Relaxed surfaces of Hg3W8Se16 (P-3m1)

Miller indices refer to the conventional cell with roughly a = 6.6 Å, c = 16.4 Å. A slab's termination, or an adsorbate's site, needn't be the most stable one. Unless it was free, the lattice is the bulk crystal's, which may come from another functional.

A (0001) slab (3 Hg, 16 Se and 8 W atoms), relaxed in r2SCAN+rVV10:
27
Lattice="6.5822 0 0 -3.2911 5.7004 0 0 0 27.8316" pbc="T T F"
Se 1.646 0.95 7.361
Se 4.936 0.95 7.361
Se 0 3.8 7.362
Se 3.291 3.8 7.361
W 0 1.898 9.028
W 3.291 1.9 9.03
W -1.647 4.751 9.028
W 1.647 4.751 9.028
Se 1.646 0.95 10.701
Se 4.937 0.95 10.701
Se 0 3.8 10.69
Se 3.291 3.8 10.701
Hg 3.291 1.9 13.75
Hg 0 0 13.916
Hg 0 3.8 14.081
Se 0 1.9 17.13
Se 3.291 1.9 17.141
Se -1.646 4.75 17.13
Se 1.646 4.75 17.13
W 1.644 0.949 18.803
W 4.938 0.949 18.803
W 0 3.8 18.802
W 3.291 3.802 18.803
Se 0 1.901 20.471
Se 3.291 1.9 20.47
Se -1.645 4.75 20.471
Se 1.645 4.75 20.471

A (0001) slab (6 Hg, 32 Se and 16 W atoms), relaxed in r2SCAN+rVV10:
54
Lattice="6.5822 0 0 0 11.4007 0 0 0 31.0787" pbc="T T F"
Hg 3.291 1.151 7.251
Hg 0 3.242 7.414
Hg 0 0.079 7.476
Se 0 1.893 10.583
Se 3.291 1.902 10.586
Se 1.646 4.747 10.571
Se 4.937 4.747 10.571
Se 0 7.601 10.569
Se 3.291 7.599 10.572
Se 1.651 10.449 10.574
Se 4.932 10.449 10.574
W 1.647 0.945 12.248
W 4.935 0.945 12.248
W 0 3.8 12.242
W 3.291 3.802 12.247
W 1.645 6.649 12.239
W 4.937 6.649 12.239
W 0 9.501 12.239
W 3.291 9.496 12.246
Se 0 1.899 13.914
Se 3.291 1.9 13.916
Se 1.644 4.751 13.912
Se 4.939 4.751 13.912
Se 0 7.6 13.907
Se 3.291 7.595 13.91
Se 1.645 10.446 13.914
Se 4.938 10.446 13.914
Se 1.647 0.949 17.167
Se 4.935 0.949 17.167
Se 0 3.8 17.162
Se 3.291 3.802 17.165
Se 1.646 6.655 17.164
Se 4.936 6.655 17.164
Se 0 9.506 17.168
Se 3.291 9.501 17.172
W 0 1.898 18.832
W 3.291 1.901 18.837
W 1.644 4.755 18.831
W 4.938 4.755 18.831
W 0 7.605 18.832
W 3.291 7.6 18.84
W 1.646 10.452 18.84
W 4.936 10.452 18.84
Se 1.646 0.953 20.508
Se 4.937 0.953 20.508
Se 0 3.799 20.492
Se 3.291 3.808 20.496
Se 1.64 6.652 20.504
Se 4.942 6.652 20.504
Se 0 9.502 20.506
Se 3.291 9.5 20.51
Hg 3.291 5.621 23.602
Hg 3.291 2.459 23.665
Hg 0 4.549 23.827
